Relaxed structures: amorphous Sn57In20Ga14Zn9 oxide

A learned potential made each cell by melting and quenching, and DFT then relaxed it at 0 K.

A cell of the glass, with its volume free (Ga5In7O63Sn21Zn3), relaxed in r2SCAN+rVV10:
99
Lattice="10.6549 0 0 0 10.6549 0 0 0 10.6549" pbc="T T T"
Sn 4.622 4.315 -0.001
O 8.066 0.207 0.142
O 8.303 3.271 0.328
O 5.479 0.672 0.49
Sn 7.648 6.719 0.48
In 1.693 1.733 0.616
O 3.5 5.925 0.707
Zn 3.622 9.817 0.841
O 3.474 2.922 0.939
O 0.149 0.037 1.072
O 5.991 3.177 1.134
O 9.398 7.625 1.209
O 0.399 3.264 1.281
O 6.689 8.491 1.375
O 1.352 7.569 1.623
O 3.033 0.57 2.138
Ga 7.649 3.645 2.131
O 7.114 5.612 2.059
Sn 4.661 1.87 2.239
O 3.891 8.552 2.396
Sn 2.799 6.48 2.542
Zn 10.44 8.1 2.748
Sn 9.882 0.569 2.786
O 8.314 1.885 2.775
O 9.121 4.561 2.878
Sn 5.731 8.859 3.131
O 5.705 0.275 3.242
O 4.538 5.808 3.179
Sn 0.211 3.764 3.346
O 1.485 5.254 3.42
O 0.482 1.841 3.622
O 6.251 3.02 3.577
Ga 8.119 6.078 3.584
In 2.555 9.728 3.605
O 0.425 9.73 3.678
O 3.718 2.861 3.818
O 8.447 10.244 3.807
O 7.073 7.795 4.049
O 9.532 7.151 4.189
O 2.274 7.615 4.286
Sn 7.114 1.261 4.393
Sn 5.126 4.514 4.488
O 7.145 5.214 4.948
Ga 8.264 8.812 5.092
O 4.651 9.024 5.124
O 2.372 0.385 5.161
O 10.415 4.383 5.256
In 0.399 6.399 5.461
Sn 3.43 1.985 5.63
O 5.314 1.218 5.882
O 7.792 2.415 5.943
O 4.889 6.181 5.855
In 0.562 10.218 5.893
Sn 3.388 7.475 6.018
O 7.293 10.398 5.967
O 4.539 3.655 6.224
O 9.751 8.823 6.189
O 10.095 1.262 6.502
Ga 6.614 6.256 6.464
O 1.953 2.867 6.625
O 2.099 6.001 6.588
In 8.966 4.286 6.684
O 7.268 7.935 6.733
O 1.9 8.733 6.677
Sn 5.361 10 6.833
Ga 8.36 0.877 7.165
O 9.675 6.333 7.173
In 6.161 3.038 7.342
O 3.616 0.273 7.596
O 7.153 4.878 7.585
O 4.29 8.201 7.766
Sn 0.725 1.941 7.942
Sn 8.94 8.046 7.94
In 2.023 4.604 8.114
O 10.435 3.771 8.157
O 8.744 10.103 8.309
O 0.797 10.573 8.265
O 7.775 2.137 8.456
Sn 2.475 9.453 8.488
O 6.097 10.588 8.589
O 3.888 5.146 8.867
Zn 3.883 1.408 9.215
O 2.201 2.628 9.221
O 5.289 2.79 9.287
O 10.355 8.472 9.416
O 7.566 7.996 9.531
O 2.227 7.755 9.556
Sn 4.137 6.99 9.661
O 10.374 1.775 9.754
Sn 9.905 10.454 9.91
O 1.05 5.218 9.984
O 2.647 0.081 10.138
Sn 10.075 3.896 10.235
O 9.199 5.742 10.185
Sn 6.961 1.924 10.295
O 5.898 5.939 10.26
O 4.672 8.781 10.268
Sn 6.512 9.586 10.292
Sn 0.342 6.989 10.604

A cell of the glass, with its volume free (Ga5In7O62Sn20Zn4), relaxed in r2SCAN+rVV10:
98
Lattice="10.6556 0 0 0 10.6556 0 0 0 10.6556" pbc="T T T"
O 0.094 2.922 0.36
O 2.585 5.721 0.386
O 9.784 7.571 0.509
O 5.677 0.391 0.891
Ga 9.274 3.986 0.866
O 3.676 8.809 0.876
O 7.031 8.315 1.048
Sn 6.718 6.286 1.21
Sn 8.902 9.286 1.182
O 10.34 0.237 1.399
O 0.056 5.097 1.468
Sn 7.106 1.681 1.627
O 3.888 3.456 1.567
Sn 1.748 3.884 1.572
Sn 3.995 1.409 1.729
In 3.04 7.063 1.839
Sn 5.439 9.244 1.947
O 2.051 1.852 2.055
O 8.388 3.143 2.334
O 7.814 10.618 2.306
O 6.19 4.734 2.432
O 8.309 6.063 2.445
Sn 10.228 6.776 2.466
O 5.073 7.141 2.514
O 1.345 7.57 2.902
O 4.096 10.447 2.933
O 5.629 2.026 3.009
O 2.554 5.183 3.004
Sn 0.449 1.177 3.063
O 9.395 8.576 3.073
O 0.382 3.162 3.317
In 4.439 4.256 3.463
Sn 7.783 4.568 3.72
O 1.55 10.381 3.814
O 6.219 8.919 3.855
O 10.139 5.741 4.296
In 7.995 9.832 4.294
O 9.717 0.458 4.439
Ga 3.186 9.967 4.502
In 2.035 6.544 4.732
O 3.476 8.158 4.67
O 3.711 2.87 4.843
Sn 5.412 7.315 4.767
O 6.374 3.675 5.024
Ga 0.246 3.964 4.996
Zn 0.279 9.504 4.974
O 4.257 5.697 5.058
O 7.282 6.113 5.098
O 8.914 3.703 5.231
O 7.207 0.947 5.264
Sn 5.396 1.867 5.277
O 4.528 0.037 5.614
O 0.605 7.755 5.763
O 0.228 2.247 5.938
O 1.625 4.844 5.869
In 9.319 6.918 5.913
Sn 8.91 1.715 6.053
O 8.379 8.772 6.057
O 1.596 10.107 6.456
In 3.62 4.269 6.638
O 5.581 8.035 6.636
Sn 7.324 4.491 6.706
O 4.913 2.449 7.233
O 9.566 0.24 7.308
Sn 0.963 1.051 7.423
Sn 5.062 9.833 7.369
O 7.831 2.71 7.466
O 8.848 5.572 7.463
Zn 1.044 8.56 7.534
O 5.703 5.046 7.568
O 2.213 2.696 7.752
Sn 8.364 9.359 8.066
O 6.746 10.646 8.066
O 3.501 0.198 8.166
O 3.367 5.763 8.171
O 9.938 8.024 8.158
In 5.422 6.844 8.516
O 10.379 2.317 8.586
O 7.492 7.646 8.909
Zn 6.874 1.957 8.954
Sn 3.759 2.054 8.963
O 4.593 8.722 8.981
Ga 0.933 3.607 9.12
O 0.415 5.413 9.129
O 1.853 8.102 9.228
O 1.056 0.126 9.305
Sn 9.223 6.521 9.316
Ga 2.091 6.274 9.355
Sn 2.952 9.664 9.826
O 5.365 2.736 9.947
O 8.864 10.127 9.97
O 2.509 3.425 10.107
Sn 10.097 1.101 10.209
O 8.22 5.202 10.534
O 5.377 6.029 10.468
O 3.294 0.838 10.587
O 8.172 2.069 10.582
Zn 4.351 4.43 10.554

A cell of the glass, with its volume free (Ga5In7O63Sn21Zn3), relaxed in r2SCAN+rVV10:
99
Lattice="10.7226 0 0 0 10.7226 0 0 0 10.7226" pbc="T T T"
O 10.699 4.502 0.02
O 9.062 1.639 0.111
O 4.716 5.028 0.23
O 4.475 7.727 0.181
O 3.489 10.458 0.201
O 0.952 8.729 0.416
O 7.95 4.519 0.574
Sn 5.213 0.842 0.683
O 6.335 2.495 0.682
O 0.937 1.195 0.917
Sn 10.018 0.093 1.045
O 6.664 6.952 1.318
O 2.724 6.475 1.414
O 2.152 3.9 1.579
In 8.167 2.65 1.813
In 2.402 0.249 1.934
Sn 4.827 6.26 1.877
Sn 8.544 6.467 1.876
O 3.936 1.739 2.009
Zn 0.39 4.613 2.068
Sn 1.301 7.856 2.192
O 5.89 10.482 2.247
Zn 6.516 8.695 2.344
O 10.558 6.425 2.445
O 8.641 0.456 2.481
O 0.126 9.643 2.622
O 2.836 9.16 2.653
O 10.03 3.078 2.754
O 8.335 8.243 2.857
Sn 3.179 3.276 3.108
O 4.767 4.621 3.16
O 8.082 5.095 3.293
O 5.095 7.625 3.323
O 6.723 2.39 3.523
O 1.95 1.489 3.684
Ga 6.209 0.622 3.855
Sn 9.195 9.746 3.855
O 2.119 7.141 3.99
O 1.459 4.131 4.138
Sn 0.153 2.269 4.366
Sn 3.683 8.57 4.363
O 4.632 10.61 4.614
Sn 5.863 3.755 4.801
O 7.302 10.083 4.783
O 9.944 0.568 4.908
O 4.033 2.686 4.868
Ga 8.975 4.899 4.858
Ga 1.363 5.793 5.024
Sn 3.057 0.875 5.382
O 10.2 8.802 5.37
O 10.267 6.043 5.508
O 9.604 3.25 5.604
O 2.4 9.605 5.612
O 7.473 4.66 5.989
O 4.872 5.123 5.973
O 7.692 7.46 6.041
O 1.208 1.392 6.128
O 6.565 2.298 6.134
O 4.812 8.192 6.063
Sn 6.566 9.138 6.434
O 2.257 6.426 6.549
Ga 9.493 7.474 6.568
Sn 0.033 10.355 6.654
O 1.658 4.073 6.854
Ga 8.167 3.079 7.021
O 3.749 1.12 7.214
In 6.298 6.175 7.204
Sn 3.481 4.749 7.429
In 2.873 8.251 7.391
In 0.381 2.619 7.635
O 9.626 1.047 7.651
O 6.692 10.718 7.653
Sn 5.562 1.737 7.79
O 9.785 8.91 7.811
Zn 0.941 5.641 7.993
O 1.492 9.92 8.098
O 9.503 3.809 8.183
O 6.676 8.044 8.238
O 5.005 3.71 8.281
O 4.251 6.459 8.344
O 9.955 6.468 8.265
O 4.139 9.459 8.501
O 7.257 2.466 8.705
O 7.208 5.296 8.894
Sn 2.952 0.315 9.039
O 1.687 1.857 9.044
O 1.68 7.303 9.052
In 8.237 0.535 9.219
O 2.371 4.684 9.276
O 4.612 1.494 9.559
Sn 10.516 8.177 9.604
Sn 9.114 5.13 9.685
Sn 5.573 8.749 9.676
Sn 6.199 3.978 10.054
Sn 3.158 6.331 10.145
O 9.357 9.741 10.236
O 6.538 10.3 10.399
In 1.433 3.06 10.627
O 9.238 6.922 10.705

A cell of the glass, with its volume free (Ga5In7O61Sn20Zn3), relaxed in r2SCAN+rVV10:
96
Lattice="10.7031 0 0 0 10.7031 0 0 0 10.7031" pbc="T T T"
O 8.865 7.458 0.143
O 5.245 8.328 0.306
O 10.354 9.453 0.337
O 6.254 5.331 0.415
O 9.219 4.337 0.56
O 3.321 5.979 0.665
O 0.904 6.559 0.921
Sn 8.744 10.637 0.908
O 6.592 2.454 1.06
Sn 8.033 5.916 1.133
O 9.63 1.59 1.348
O 1.716 3.344 1.367
Sn 4.953 6.736 1.487
O 1.475 0.042 1.64
Sn 10.31 7.853 1.624
O 6.92 10.404 1.722
Ga 5.764 1.16 2.038
Zn 2.101 5.159 2.025
Ga 8.964 3.164 2.053
O 4.01 0.777 2.154
O 6.805 7.209 2.447
In 3.005 9.597 2.396
O 9.356 6.413 2.614
O 9.105 9.344 2.588
In 0.999 1.786 2.666
O 7.745 4.41 2.71
O 4.138 7.987 2.867
O 4.653 5.357 3.013
O 0.863 8.345 3.261
Sn 7.114 8.994 3.291
O 10.284 3.18 3.387
Zn 5.989 3.974 3.384
O 5.508 2.16 3.732
O 1.921 5.341 3.94
Ga 3.752 1.314 4.095
O 8.12 1.423 4.133
O 2.49 2.626 4.102
O 5.842 10.264 4.115
O 2.922 10.349 4.327
O 0.053 0.636 4.381
In 8.518 5.666 4.383
Sn 10.298 9.443 4.521
Sn 4.77 6.281 4.81
Sn 1.429 7.022 4.902
O 6.399 5.09 5.027
O 8.355 9.016 4.958
Sn 9.637 2.263 5.146
O 10.125 6.906 5.141
Sn 6.54 1.124 5.267
O 5.919 7.944 5.264
O 3.301 7.537 5.465
In 4.321 9.425 5.521
Sn 2.074 3.968 5.575
O 8.904 4.057 5.614
O 4.585 0.99 5.922
O 0.901 8.765 5.933
O 3.857 4.922 6.064
O 0.571 2.847 6.198
O 8.063 6.442 6.443
O 1.222 5.673 6.524
O 6.868 2.413 6.739
Sn 7.392 8.353 6.719
O 6.898 10.383 6.834
O 2.179 0.431 7.028
O 9.277 1.24 7.009
In 7.366 4.477 6.973
Sn 10.078 6.464 7.217
O 3.029 3.007 7.471
O 9.183 8.36 7.665
O 4.078 9.601 7.708
In 0.523 1.404 7.75
In 1.816 9.166 7.763
Sn 3.866 1.148 7.878
Sn 7.56 1.088 8.187
Sn 3.844 4.749 8.155
O 9.219 5.02 8.312
O 6.374 7.813 8.293
O 5.851 4.557 8.381
O 3.626 6.715 8.57
O 0.587 7.443 8.658
O 0.347 10.255 8.802
O 5.606 1.428 8.969
O 1.919 4.825 9.189
Sn 4.72 8.328 9.151
O 7.917 2.789 9.299
Ga 9.685 8.995 9.297
O 0.269 2.599 9.459
O 2.685 1.198 9.641
Ga 9.536 3.734 9.557
O 8.307 10.459 9.624
O 2.631 8.745 9.868
O 4.084 3.647 9.984
Sn 2.015 6.717 9.968
Sn 6.059 3.376 10.082
Sn 2.146 3.059 10.189
Zn 1.53 10.456 10.446

A cell of the glass, with its volume free (Ga5In7O61Sn20Zn3), relaxed in r2SCAN+rVV10:
96
Lattice="10.6127 0 0 0 10.6127 0 0 0 10.6127" pbc="T T T"
O 9.152 7.65 0.049
O 6.689 2.607 0.462
Sn 3.415 0.042 0.821
Sn 4.696 3.06 0.786
Sn 10.05 3.582 0.765
Sn 7.025 4.694 0.897
In 2.168 5.978 0.879
Zn 5.036 7.615 0.85
In 7.771 0.9 0.995
O 9.942 10.223 1.324
O 3.175 4.162 1.566
O 0.587 4.845 1.726
O 6.602 6.502 1.703
O 4.194 9.092 1.812
O 1.195 7.632 1.914
Sn 9.847 8.24 1.937
O 4.111 1.511 2.017
O 10.054 2.159 2.188
O 8.502 4.133 2.194
O 5.684 4.008 2.334
O 3.663 6.696 2.309
O 2.076 10.319 2.396
O 7.905 8.762 2.552
Ga 2.717 8.396 2.803
Sn 0.365 0.553 2.981
O 7.498 1.143 3
O 9.281 6.616 2.955
Sn 4.196 4.983 3.285
Zn 0.077 5.384 3.507
Sn 7.339 6.944 3.506
Ga 3.338 1.741 3.661
Sn 8.554 2.764 3.665
O 10.334 9.32 3.68
O 1.531 2.016 3.92
In 7.966 10.064 4.181
O 5.708 5.829 4.421
O 4.165 3.19 4.497
O 9.632 1.209 4.559
O 2.671 5.351 4.636
O 2.455 8.398 4.682
O 6.508 8.447 4.677
O 4.189 0.505 4.768
O 10.012 3.883 4.782
O 7.12 3.175 4.992
O 0.372 6.7 5.221
O 8.142 6.073 5.276
O 1.152 0.013 5.55
Sn 0.325 8.774 5.552
Sn 0.409 2.213 5.734
O 6.978 0.329 5.801
Ga 2.362 6.827 5.795
In 5.624 1.897 5.856
Sn 6.675 4.88 6.012
O 9.073 9.332 6.013
Sn 3.051 10.434 6.224
In 3.227 4.048 6.302
Sn 9.737 5.56 6.429
Sn 5.931 8.301 6.517
O 2.223 2.197 6.646
O 5.267 3.795 6.942
O 0.73 4.409 6.917
O 4.046 8.765 6.965
O 1.5 8.026 7.132
O 3.23 5.942 7.224
O 6.098 6.466 7.2
Sn 8.352 0.131 7.281
O 9.795 1.678 7.321
O 8.317 4.321 7.291
O 4.43 0.983 7.44
O 9.468 6.957 7.829
O 6.803 9.357 7.932
O 2.069 10.51 8.037
O 7.254 1.588 8.231
Sn 2.859 1.682 8.689
Sn 8.719 2.936 8.718
Ga 1.299 4.518 8.67
In 4.771 5.861 8.746
O 2.946 3.694 8.792
Sn 2.695 8.573 8.769
O 9.143 9.775 8.892
Zn 5.684 0.42 9.036
Ga 10.449 7.355 9.288
O 0.149 3.312 9.451
O 0.955 5.951 9.722
Sn 7.599 8.563 9.7
O 4.011 9.716 9.743
O 6.116 7.303 9.826
O 0.982 8.74 9.819
O 3.417 7.014 9.929
In 0.067 0.073 9.992
O 4.357 1.585 10.072
O 8.559 4.458 10.178
O 9.22 1.698 10.313
O 5.376 4.659 10.266
O 1.839 1.076 10.443
O 6.716 10.126 10.556

A cell of the glass, with its volume free (Ga5In7O61Sn20Zn3), relaxed in r2SCAN+rVV10:
96
Lattice="10.5602 0 0 0 10.5602 0 0 0 10.5602" pbc="T T T"
Sn 4.189 9.557 0.136
O 2.036 5.365 0.181
Ga 5.77 5.703 0.159
O 2.978 0.57 0.317
Sn 10.374 1.453 0.342
O 9.956 3.413 0.276
O 8.311 1.492 0.614
O 10.356 7.585 0.757
O 5.664 0.343 0.882
Sn 8.391 4.394 1.048
Zn 0.445 5.819 1.202
O 10.271 10.195 1.216
In 4.293 2.037 1.289
Sn 7.559 10.361 1.315
O 4.565 6.356 1.401
Sn 1.214 8.734 1.519
O 7.546 8.357 1.575
O 2.441 3.058 1.911
O 7.011 5.688 1.865
O 4.223 8.817 1.993
O 4.967 3.821 2.118
In 3.118 5.054 2.097
O 9.759 5.05 2.423
O 1.815 6.905 2.456
O 10.509 1.853 2.601
O 7.826 3.168 2.645
In 5.88 7.559 2.59
O 1.885 10.236 2.791
O 4.065 1.292 3.374
Sn 6.334 4.351 3.432
O 0.041 8.51 3.416
O 8.287 10.528 3.393
Sn 1.928 2.002 3.511
Sn 10.312 10.502 3.465
Sn 9.52 3.551 3.775
In 3.955 9.812 3.753
O 5.939 9.062 4.112
O 0.869 3.73 4.196
O 5.696 6.154 4.335
Sn 1.325 7.291 4.387
O 2.865 5.626 4.484
O 7.997 4.793 4.731
O 0.893 0.788 4.911
O 3.137 8.158 4.939
O 5.739 3.336 5.042
O 2.945 2.76 5.064
Ga 4.561 1.868 5.214
Sn 7.434 9.82 5.248
O 8.357 8.019 5.283
O 9.173 2.419 5.39
O 6.308 0.953 5.708
O 0.51 5.959 5.673
Sn 1.919 4.299 5.825
Sn 7.376 6.399 5.761
Sn 4.151 6.534 5.838
O 3.921 10.522 5.799
O 0.857 8.528 6.16
In 7.441 2.931 6.349
O 9.026 10.47 6.415
O 5.792 7.217 6.69
In 10.536 1.416 6.803
Sn 2.612 9.401 6.779
O 3.595 4.883 6.913
O 4.162 2.105 7.263
O 1.06 3.239 7.266
O 6.534 4.664 7.343
O 8.692 6.151 7.27
Sn 10.427 7.149 7.255
Ga 5.567 0.554 7.489
O 3.181 7.604 7.518
O 6.803 9.627 7.481
O 1.643 0.286 7.748
O 6.538 2.054 8.152
O 8.919 3.59 8.231
Sn 4.919 3.761 8.212
Ga 8.627 9.978 8.232
O 1.098 6.071 8.434
Zn 6.008 8.084 8.409
O 9.59 8.372 8.591
O 4.228 10.341 8.613
Ga 7.897 5.13 8.691
O 9.6 0.944 8.837
Sn 2.885 1.379 8.949
In 0.355 4.141 9.079
O 4.5 5.399 9.332
Zn 8.005 2.194 9.357
Sn 2.91 6.728 9.449
O 7.001 6.748 9.546
O 1.269 2.252 9.744
O 4.156 2.73 9.786
O 4.716 7.902 9.784
O 7.835 9.57 9.957
O 9.186 5.694 10.13
O 6.896 4.157 10.183
Sn 8.629 7.725 10.39
O 2.296 8.501 10.389
